Computed properties of LaPt4Ag (P-6m2)

LaPt4Ag was modelled from LaPt4Pd (P-6m2; itself a constructed crystal) by replacing Pd by Ag.

How was it computed?
Our DFT code relaxed the cell in r2SCAN, with our DFT code's soft PAW datasets, plane waves to 500 eV, Gaussian smearing of 0.1 eV. A copy was also relaxed with PBEsol (our DFT code).

Computing times, on virtual CPUs of a shared AMD EPYC server
Method | k-points | One run
r2SCAN (our DFT code) | 9×9×9 | 53 s on 1 CPU
r2SCAN (VASP) | 9×9×9 | not given
PBEsol (our DFT code) | 9×9×9 | 35 s on 1 CPU
r2SCAN+SOC (our DFT code) | 9×9×9 | 77 s on 2 CPUs
HSE06 (our DFT code) | 7×7×7 | 48 s on 6 CPUs
One run is the wall time to compute the 6-atom cell from scratch, at fixed geometry with those k-points, plus any analysis of its bands, orbitals and charges, which differs between methods.

The plasma energy is the unscreened one, from the bands' slopes on the Fermi surface, which was sampled on a fine grid of its own, and not on the k-mesh. It is not the plasmon's energy, which is shifted by transitions between bands. Among metals that have been measured, Drude fits to optical data mostly come within 10% of such values for simple and noble metals. They are up to about 40% lower for transition metals and their compounds, and lower still for strongly correlated ones. The mean over directions is a root mean square. Spin-orbit coupling can matter with Pt: in tests on metals with 5d elements, it lowered the plasma energy by 5% typically and 17% at most. The product ρλ of resistivity and mean free path follows from the Fermi surface alone, which was sampled on a fine grid of its own, and not on the k-mesh. It assumes one mean free path λ for all electrons, and gives neither ρ nor λ by itself. The smaller it is, the less resistivity a thin film's or wire's surfaces add. As a guide to real films it is rough: among metals that have been measured, fits to resistivity against thickness match it for some, and are larger for most, at times tenfold. The mean over directions is a harmonic one. Spin-orbit coupling can matter with Pt: in tests on W and Pt, it raised ρλ by 10 to 25%.

What does the calculation predict?
Property | Method and value
Formation energy (eV/atom) | r2SCAN gives −0.707, PBEsol gives −0.614
Volume per atom (Å³) | r2SCAN gives 19.02, PBEsol gives 18.58
Drude plasma energy (mean over directions), in eV | r2SCAN gives 3.40, PBEsol gives 3.31
Resistivity times mean free path, ρλ (mean over directions), in 10⁻¹⁶ Ω m² | r2SCAN gives 18.7, PBEsol gives 16.8

It has no band gap in r2SCAN, and the states at the Fermi level are mainly Pt d. It has none in HSE06 either.

What is known of its stability?
At 0 K, PBEsol finds an imaginary vibration in a supercell of 72 atoms, which may only come from too few k-points, though SG4 in the program VASP finds no imaginary vibration at the zone centre.

Where are the atoms?
data_LaPt4Ag
_symmetry_space_group_name_H-M 'P-6m2'
_symmetry_Int_Tables_number 187
_cell_length_a 5.418
_cell_length_b 5.418
_cell_length_c 4.489
_cell_angle_alpha 90
_cell_angle_beta 90
_cell_angle_gamma 120
loop_
_atom_site_label
_atom_site_fract_x
_atom_site_fract_y
_atom_site_fract_z
Ag1 0.3333 0.6667 0
La1 0 0 0
Pt1 0.6667 0.3333 0
Pt2 0.5006 0.0012 0.5